Relaxed surfaces of SiGe3 (P3m1)

Miller indices refer to the conventional cell with roughly a = 4.0 Å, c = 6.5 Å. A slab's termination, or an adsorbate's site, needn't be the most stable one. Unless it was free, the lattice is the bulk crystal's, which may come from another functional.

A (10-10) slab (15 Ge and 5 Si atoms), relaxed in r2SCAN with the first 8 atoms held:
20
Lattice="3.9486 0 0 0 6.5255 0 0 0 28.7182" pbc="T T F"
Ge 1.974 3.272 11.509
Ge 1.974 5.739 11.509
Si 1.974 0.004 13.789
Ge 1.974 2.418 13.789
Ge 0 3.272 14.929
Ge 0 5.739 14.929
Si 0 0.004 17.209
Ge 0 2.418 17.209
Si 1.974 6.425 6.837
Ge 1.974 2.108 7.425
Ge 0 3.325 8.043
Ge 0 5.785 8.066
Ge 0 2.397 10.371
Si 0 6.512 10.369
Ge 1.974 3.298 18.346
Ge 1.974 5.765 18.355
Ge 1.974 2.355 20.675
Si 1.974 6.469 20.662
Ge 0 3.596 21.284
Ge 0 5.868 21.935

A (11-20) slab (21 Ge and 7 Si atoms), relaxed in r2SCAN:
28
Lattice="6.5255 0 0 0 6.8392 0 0 0 25.7458" pbc="T T F"
Ge 2.38 1.275 6.683
Ge 5.728 5.6 6.783
Ge 3.442 6.053 7.375
Si 0.216 0.785 7.455
Ge 3.236 2.224 8.841
Ge 5.69 2.322 8.928
Ge 2.362 4.519 8.896
Si 6.489 4.607 8.884
Ge 2.391 1.144 10.874
Si 6.503 1.142 10.903
Ge 3.249 5.693 10.89
Ge 5.716 5.697 10.892
Ge 3.245 2.262 12.873
Ge 5.71 2.291 12.873
Ge 2.385 4.545 12.873
Si 6.499 4.57 12.873
Si 6.503 1.142 14.842
Ge 2.391 1.144 14.872
Ge 3.249 5.693 14.856
Ge 5.716 5.697 14.853
Ge 5.69 2.322 16.818
Ge 3.236 2.224 16.905
Ge 2.362 4.519 16.85
Si 6.489 4.607 16.861
Si 0.216 0.785 18.29
Ge 3.442 6.053 18.371
Ge 5.728 5.6 18.963
Ge 2.38 1.275 19.062

A (0001) slab (6 Ge and 2 Si atoms), relaxed in r2SCAN with the first 4 atoms held:
8
Lattice="3.9486 0 0 -1.9743 3.4196 0 0 0 24.4838" pbc="T T F"
Ge 0 2.28 10.155
Ge 1.974 1.14 11.008
Ge 1.974 1.14 13.475
Si 0 2.28 14.266
Ge 1.974 1.14 7.005
Si 0 2.28 7.698
Ge 0 2.28 16.71
Ge 1.974 1.14 17.537

A (20-21) slab (42 Ge and 14 Si atoms), relaxed in r2SCAN with the first 24 atoms held:
56
Lattice="7.8972 0 0 1.9743 13.4915 0 0 0 24.726" pbc="T T F"
Si 1.974 12.34 10.258
Si 5.923 12.34 10.258
Ge 3.949 8.899 10.535
Ge 7.897 8.899 10.535
Ge 3.949 1.183 10.87
Ge 7.897 1.183 10.87
Ge 3.949 11.286 11.16
Ge 7.897 11.286 11.16
Si 3.949 5.161 11.912
Si 7.897 5.161 11.912
Ge 1.974 1.72 12.189
Ge 5.923 1.72 12.189
Ge 3.949 7.496 12.524
Ge 7.897 7.496 12.524
Ge 1.974 4.107 12.814
Ge 5.923 4.107 12.814
Si 3.949 11.473 13.566
Si 7.897 11.473 13.566
Ge 1.974 8.033 13.843
Ge 5.923 8.033 13.843
Ge 1.974 0.317 14.178
Ge 5.923 0.317 14.178
Ge 1.974 10.419 14.468
Ge 5.923 10.419 14.468
Ge 1.414 9.625 7.007
Ge 5.936 2.278 7.364
Ge 1.982 2.014 7.466
Si 3.903 13.205 7.62
Si 7.937 13.479 7.591
Ge 6.927 9.823 7.788
Ge 1.875 11.972 7.826
Ge 6.014 12.106 7.808
Si 5.935 5.922 8.307
Ge 3.957 2.547 8.831
Ge 7.903 2.543 8.832
Si 1.971 6.022 9.114
Ge 5.892 8.165 9.219
Ge 1.964 8.382 9.17
Ge 4.045 4.936 9.484
Ge 7.807 4.923 9.475
Si 6.053 4.282 15.24
Si 1.82 4.298 15.258
Ge 7.879 0.997 15.515
Ge 3.936 0.828 15.55
Ge 3.929 3.256 15.659
Ge 2.036 6.619 15.88
Ge 5.836 6.598 15.873
Ge 7.886 3.293 16.52
Ge 7.874 7.611 16.713
Si 1.957 10.559 16.908
Si 5.869 10.71 16.87
Ge 2.93 12.747 16.898
Ge 3.959 9.297 17.169
Ge 3.944 6.927 17.441
Ge 5.285 12.977 17.63
Ge 7.821 9.678 17.94

A (10-12) slab (21 Ge and 7 Si atoms), relaxed in r2SCAN with the first 12 atoms held:
28
Lattice="3.9486 0 0 0 9.4528 0 0 0 29.4681" pbc="T T F"
Ge 1.974 5.349 11.671
Si 0 1.209 12.285
Ge 1.974 9.291 12.5
Ge 0 5.114 13.076
Ge 0 2.875 14.032
Si 1.974 8.187 14.646
Ge 0 6.817 14.861
Ge 1.974 2.64 15.436
Ge 1.974 0.401 16.392
Si 0 5.713 17.006
Ge 1.974 4.343 17.221
Ge 0 0.166 17.797
Ge 1.974 1.698 6.703
Ge 1.974 4.282 7.659
Ge 0 0.816 8.123
Si 0 5.606 8.093
Ge 0 7.857 9.137
Si 1.974 3.619 10.021
Ge 0 2.23 10.158
Ge 1.974 7.607 10.636
Ge 0 7.358 18.846
Ge 0 1.962 19.444
Si 1.974 3.348 19.358
Ge 1.974 7.095 20.351
Ge 1.974 4.678 21.373
Ge 1.974 9.424 21.482
Si 0 1.339 21.812
Ge 0 3.791 22.821

A (11-21) slab (21 Ge and 7 Si atoms), relaxed in r2SCAN with the first 10 atoms held:
28
Lattice="6.8392 0 0 3.4196 6.8176 0 0 0 26.8807" pbc="T T F"
Ge 7.979 3.778 11.444
Si 5.699 4.534 11.673
Ge 2.28 0.028 12.372
Ge 4.559 0.845 12.619
Ge 4.559 3.206 13.334
Si 2.28 3.963 13.563
Ge 9.119 6.273 14.262
Ge 1.14 0.273 14.509
Ge 7.979 2.634 15.223
Si 5.699 3.391 15.452
Ge 7.137 2.214 7.081
Ge 7.703 4.435 7.963
Si 5.897 5.802 8.412
Ge 2.35 1.32 8.489
Ge 4.844 2.08 8.594
Ge 4.49 4.326 9.578
Si 9.09 5.134 9.787
Ge 5.685 0.652 10.424
Ge 1.189 1.419 10.699
Ge 5.646 5.698 16.182
Ge 7.991 6.461 16.458
Ge 4.553 2.037 17.092
Si 2.312 2.831 17.335
Ge 8.835 5.029 18.288
Ge 4.504 5.76 18.409
Ge 1.017 1.329 18.585
Si 6.074 2.772 18.781
Ge 6.548 4.867 19.796

A (10-13) slab (21 Ge and 7 Si atoms), relaxed in r2SCAN with the first 12 atoms held:
28
Lattice="3.9486 0 0 1.9743 12.1583 0 0 0 26.5009" pbc="T T F"
Ge 1.974 7.544 10.621
Si 3.949 8.93 10.676
Ge 3.949 0.953 10.878
Ge 1.974 0.449 12.21
Ge 3.949 4.659 12.456
Si 1.974 6.045 12.511
Ge 3.949 10.226 12.713
Ge 1.974 9.722 14.045
Ge 1.974 1.773 14.291
Si 3.949 3.16 14.347
Ge 1.974 7.341 14.548
Ge 3.949 6.837 15.88
Si 1.974 2.498 7.087
Ge 3.948 7.78 7.212
Ge 3.948 1.346 7.705
Ge 1.974 6.592 8.379
Ge 3.948 10.067 8.604
Si 1.974 11.453 8.849
Ge 1.974 4.135 8.884
Ge 3.948 3.453 10.268
Ge 1.974 11.117 16.03
Si 1.974 0.347 16.193
Ge 3.949 4.279 16.533
Ge 1.974 3.097 17.49
Ge 3.949 8.639 17.73
Si 1.975 9.955 18.149
Ge 1.975 0.901 18.6
Ge 1.975 11.97 19.712

A (11-22) slab (21 Ge and 7 Si atoms), relaxed in r2SCAN with the first 12 atoms held:
28
Lattice="6.8392 0 0 0 7.6271 0 0 0 25.3146" pbc="T T F"
Ge 1.14 1.777 10.331
Si 2.28 5.586 10.328
Ge 2.28 0.025 11.578
Ge 1.14 3.888 11.608
Ge 4.559 0.755 12.02
Si 5.699 4.564 12.017
Ge 4.559 2.866 13.297
Ge 5.699 6.63 13.267
Si 2.28 3.542 13.707
Ge 1.14 7.36 13.709
Ge 1.14 1.844 14.986
Ge 2.28 5.608 14.956
Ge 0.368 3.356 7.058
Si 2.859 7.139 8.041
Ge 2.383 1.929 8.13
Ge 0.884 5.679 8.091
Ge 4.814 2.868 8.45
Si 5.336 6.665 8.64
Ge 5.663 1.073 9.87
Ge 4.544 4.836 9.941
Si 5.677 2.491 15.39
Ge 4.559 6.401 15.403
Ge 5.437 4.515 16.664
Ge 4.799 0.78 16.822
Si 2.374 1.59 17.106
Ge 0.921 5.578 17.267
Ge 2.849 3.985 17.421
Ge 0.435 0.29 18.293

A (01-11) slab (45 Ge and 15 Si atoms), relaxed in r2SCAN with the first 27 atoms held:
60
Lattice="7.6271 0 0 3.0663 11.4421 0 0 0 29.0445" pbc="T T F"
Si 3.07 3.265 11.631
Si 4.092 7.079 11.631
Si 5.114 10.893 11.631
Ge 2.393 1.403 13.008
Ge 3.415 5.217 13.008
Ge 4.438 9.031 13.008
Ge 6.157 0.394 13.54
Ge 7.179 4.208 13.54
Ge 8.201 8.022 13.54
Ge 7.91 1.968 14.153
Ge 8.932 5.782 14.153
Ge 9.954 9.596 14.153
Si 4.092 0.947 14.66
Si 5.114 4.761 14.66
Si 6.136 8.575 14.66
Ge 4.438 2.899 16.037
Ge 5.46 6.713 16.037
Ge 6.482 10.527 16.037
Ge 0.574 1.89 16.568
Ge 1.596 5.704 16.568
Ge 2.619 9.518 16.568
Ge 2.327 3.464 17.182
Ge 3.349 7.278 17.182
Ge 4.371 11.092 17.182
Si 6.136 2.444 17.689
Si 7.158 6.258 17.689
Si 8.18 10.072 17.689
Ge 8.212 6.625 6.866
Ge 4.869 8.86 6.993
Ge 8.642 8.945 7.64
Ge 5.278 2.669 7.928
Ge 4.351 4.961 7.98
Ge 5.933 6.805 7.952
Ge 6.627 10.292 7.988
Ge 3.243 1.265 8.09
Si 0.989 1.784 8.547
Si 2.087 5.611 8.599
Si 3.142 9.345 8.637
Ge 1.365 3.717 9.949
Ge 2.407 7.512 10.039
Ge 3.413 11.355 9.955
Ge 6.097 6.511 10.447
Ge 5.123 2.716 10.46
Ge 7.141 10.318 10.467
Ge 5.855 0.452 11.101
Ge 6.89 4.29 11.114
Ge 7.881 8.069 11.117
Ge 7.28 8.272 18.904
Ge 5.047 0.743 19.071
Ge 6.336 4.43 19.078
Ge 2.728 3.486 19.65
Ge 3.718 6.989 19.676
Ge 4.355 10.965 19.659
Si 9.545 10.599 20.048
Si 8.446 4.803 20.076
Ge 5.347 8.807 20.324
Si 9.029 7.047 20.362
Ge 3.003 1.174 20.576
Ge 4.504 4.876 20.693
Ge 7.992 8.966 21.428

A (01-12) slab (84 Ge and 28 Si atoms), relaxed in r2SCAN with the first 52 atoms held:
112
Lattice="9.4528 0 0 0 15.7944 0 0 0 30.4242" pbc="T T F"
Si 5.776 1.974 11.671
Si 5.776 5.923 11.671
Si 5.776 9.871 11.671
Si 5.776 13.82 11.671
Ge 0.463 0 12.285
Ge 0.463 3.949 12.285
Ge 0.463 7.897 12.285
Ge 0.463 11.846 12.285
Ge 1.877 1.974 12.454
Ge 1.877 5.923 12.454
Ge 1.877 9.871 12.454
Ge 1.877 13.82 12.454
Ge 6.055 0 13.03
Ge 6.055 3.949 13.03
Ge 6.055 7.897 13.03
Ge 6.055 11.846 13.03
Si 8.25 0 14.032
Si 8.25 3.949 14.032
Si 8.25 7.897 14.032
Si 8.25 11.846 14.032
Ge 2.937 1.974 14.646
Ge 2.937 5.923 14.646
Ge 2.937 9.871 14.646
Ge 2.937 13.82 14.646
Ge 4.351 0 14.815
Ge 4.351 3.949 14.815
Ge 4.351 7.897 14.815
Ge 4.351 11.846 14.815
Ge 8.529 1.974 15.391
Ge 8.529 5.923 15.391
Ge 8.529 9.871 15.391
Ge 8.529 13.82 15.391
Si 1.271 1.974 16.392
Si 1.271 5.923 16.392
Si 1.271 9.871 16.392
Si 1.271 13.82 16.392
Ge 5.412 0 17.006
Ge 5.412 3.949 17.006
Ge 5.412 7.897 17.006
Ge 5.412 11.846 17.006
Ge 6.826 1.974 17.176
Ge 6.826 5.923 17.176
Ge 6.826 9.871 17.176
Ge 6.826 13.82 17.176
Ge 1.55 0 17.751
Ge 1.55 3.949 17.751
Ge 1.55 7.897 17.751
Ge 1.55 11.846 17.751
Si 3.745 0 18.753
Si 3.745 3.949 18.753
Si 3.745 7.897 18.753
Si 3.745 11.846 18.753
Si 0.079 13.583 6.826
Ge 6.718 1.875 7.397
Ge 6.787 5.573 7.354
Ge 6.951 13.63 7.538
Ge 6.837 9.497 7.559
Si 9.43 9.28 7.853
Ge 1.089 4.514 7.99
Ge 5.539 15.612 8.044
Ge 5.291 3.738 8.091
Ge 5.496 7.478 8.098
Ge 0.967 11.664 8.244
Ge 1.225 7.196 8.276
Ge 5.698 11.615 8.272
Ge 1.114 15.045 8.459
Si 3.357 11.733 9.183
Si 3.376 15.641 9.227
Si 3.217 3.949 9.267
Si 3.406 7.813 9.314
Ge 7.453 2.159 9.834
Ge 7.368 6.034 9.849
Ge 8.993 4.128 9.989
Ge 7.39 10.032 9.961
Ge 7.464 13.987 9.981
Ge 8.93 0.148 10.066
Ge 8.934 7.951 10.067
Ge 8.874 11.966 10.135
Ge 3.545 1.923 10.603
Ge 3.574 13.7 10.648
Ge 3.599 5.86 10.711
Ge 3.576 9.823 10.652
Ge 7.831 13.81 19.347
Ge 7.91 1.955 19.376
Ge 7.83 5.877 19.405
Ge 7.869 9.775 19.357
Ge 9.24 11.794 19.429
Ge 9.348 15.717 19.548
Ge 9.348 3.948 19.576
Ge 9.332 7.814 19.577
Ge 3.968 5.932 20.022
Ge 3.924 1.958 20.213
Ge 3.907 9.902 20.209
Ge 3.923 13.833 20.212
Si 6.082 6.081 21.128
Si 6.224 9.816 21.137
Si 6.245 1.851 21.157
Si 6.283 14.033 21.239
Ge 2.116 5.972 21.528
Ge 1.625 14.012 21.542
Ge 0.549 11.806 21.746
Ge 7.316 11.905 21.826
Ge 0.968 3.893 21.864
Ge 0.93 8.034 21.88
Ge 0.413 0.289 21.971
Ge 6.766 4.021 22.049
Ge 2.398 1.907 22.343
Ge 2.361 10.039 22.346
Ge 7.155 0.095 22.727
Si 8.373 7.013 22.682
Ge 6.173 7.93 22.747
Si 8.626 4.768 23.215
